Relaxed crystal structures

La2MgZrO6 (R-3), relaxed in r2SCAN:
{"group": "R-3", "cell": {"a": 5.752, "c": 13.804}, "sites": [["La", "6c", 0, 0, 0.2471], ["Mg", "3a", 0, 0, 0], ["Zr", "3b", 0, 0, 0.5], ["O", "18f", 0.0012, 0.4126, 0.7503]]}

La2MgZrO6 (C2/m), relaxed in r2SCAN:
{"group": "C2/m", "cell": {"a": 9.896, "b": 5.686, "c": 5.721, "beta": 124.72}, "sites": [["La", "4i", 0.2522, 0, 0.7688], ["Mg", "2a", 0, 0, 0], ["Zr", "2d", 0, 0.5, 0.5], ["O", "4i", 0.2524, 0, 0.358], ["O", "8j", 0.0591, 0.2494, 0.8102]]}

Ac2MgZrO6 (P21/c), relaxed in r2SCAN:
{"group": "P2_1/n", "cell": {"a": 5.802, "b": 5.817, "c": 8.202, "beta": 89.88}, "sites": [["Ac", "4e", 0.9933, 0.029, 0.2491], ["Mg", "2c", 0, 0.5, 0], ["Zr", "2b", 0.5, 0, 0], ["O", "4e", 0.0772, 0.4818, 0.2508], ["O", "4e", 0.7165, 0.2826, 0.0421], ["O", "4e", 0.7177, 0.2841, 0.4595]]}

Ac2MgZrO6 (P21/m), relaxed in r2SCAN:
{"group": "P2_1/m", "cell": {"a": 5.855, "b": 8.239, "c": 5.799, "beta": 90.59}, "sites": [["Ac", "2e", 0.0505, 0.25, 0.9901], ["Ac", "2e", 0.525, 0.25, 0.4996], ["Mg", "2b", 0.5, 0, 0], ["Zr", "2c", 0, 0, 0.5], ["O", "2e", 0.4702, 0.25, 0.0824], ["O", "2e", 0.9855, 0.25, 0.4227], ["O", "4f", 0.2851, 0.0413, 0.7095], ["O", "4f", 0.7922, 0.0409, 0.7819]]}

Ac2MgThO6 (P21/c), relaxed in r2SCAN:
{"group": "P2_1/n", "cell": {"a": 5.97, "b": 6.075, "c": 8.603, "beta": 88.71}, "sites": [["Ac", "4e", 0.9834, 0.0447, 0.248], ["Mg", "2c", 0, 0.5, 0], ["Th", "2b", 0.5, 0, 0], ["O", "4e", 0.1092, 0.4598, 0.242], ["O", "4e", 0.717, 0.3008, 0.0604], ["O", "4e", 0.6946, 0.2885, 0.4414]]}

La2MgZrO6 (P21/m), relaxed in r2SCAN:
{"group": "P2_1/m", "cell": {"a": 5.821, "b": 8.113, "c": 5.666, "beta": 90.93}, "sites": [["La", "2e", 0.0651, 0.25, 0.9869], ["La", "2e", 0.5352, 0.25, 0.5057], ["Mg", "2b", 0.5, 0, 0], ["Zr", "2c", 0, 0, 0.5], ["O", "2e", 0.4618, 0.25, 0.1037], ["O", "2e", 0.9706, 0.25, 0.4031], ["O", "4f", 0.2942, 0.0531, 0.7013], ["O", "4f", 0.8022, 0.05, 0.7926]]}

Ac2MgZrO6 (P21/c), relaxed in PBEsol:
{"group": "P2_1/c", "cell": {"a": 8.246, "b": 5.733, "c": 5.744, "beta": 90.01}, "sites": [["Ac", "4e", 0.2212, 0.9941, 0.0268], ["Mg", "2c", 0, 0.5, 0], ["Zr", "2d", 0.5, 0.5, 0], ["O", "4e", 0.2549, 0.0743, 0.4822], ["O", "4e", 0.0332, 0.7269, 0.274], ["O", "4e", 0.4547, 0.7034, 0.2967]]}

Ac2MgHfO6 (P21/c), relaxed in PBEsol:
{"group": "P2_1/c", "cell": {"a": 8.231, "b": 5.72, "c": 5.722, "beta": 90.05}, "sites": [["Ac", "4e", 0.2215, 0.9944, 0.0243], ["Mg", "2c", 0, 0.5, 0], ["Hf", "2d", 0.5, 0.5, 0], ["O", "4e", 0.2555, 0.0727, 0.484], ["O", "4e", 0.0322, 0.7286, 0.2722], ["O", "4e", 0.456, 0.7071, 0.2931]]}

La2MgZrO6 (P21/c), relaxed in PBEsol:
{"group": "P2_1/c", "cell": {"a": 8.12, "b": 5.599, "c": 5.756, "beta": 89.47}, "sites": [["La", "4e", 0.2215, 0.9873, 0.0491], ["Mg", "2c", 0, 0.5, 0], ["Zr", "2d", 0.5, 0.5, 0], ["O", "4e", 0.2549, 0.0971, 0.4697], ["O", "4e", 0.0428, 0.7025, 0.2988], ["O", "4e", 0.4396, 0.7034, 0.2956]]}

Ac2MgHfO6 (P21/c), relaxed in r2SCAN:
{"group": "P2_1/c", "cell": {"a": 8.278, "b": 5.748, "c": 5.726, "beta": 90.2}, "sites": [["Ac", "4e", 0.22, 0.9967, 0.0148], ["Mg", "2c", 0, 0.5, 0], ["Hf", "2d", 0.5, 0.5, 0], ["O", "4e", 0.2555, 0.0665, 0.4878], ["O", "4e", 0.0289, 0.7395, 0.261], ["O", "4e", 0.4606, 0.7039, 0.2962]]}

Ac2MgHfO6 (P21/c), relaxed in HSE06:
{"group": "P2_1/c", "cell": {"a": 8.281, "b": 5.734, "c": 5.747, "beta": 89.96}, "sites": [["Ac", "4e", 0.2209, 0.9938, 0.0255], ["Mg", "2c", 0, 0.5, 0], ["Hf", "2d", 0.5, 0.5, 0], ["O", "4e", 0.2566, 0.0736, 0.4832], ["O", "4e", 0.032, 0.7271, 0.2737], ["O", "4e", 0.4548, 0.7096, 0.2904]]}
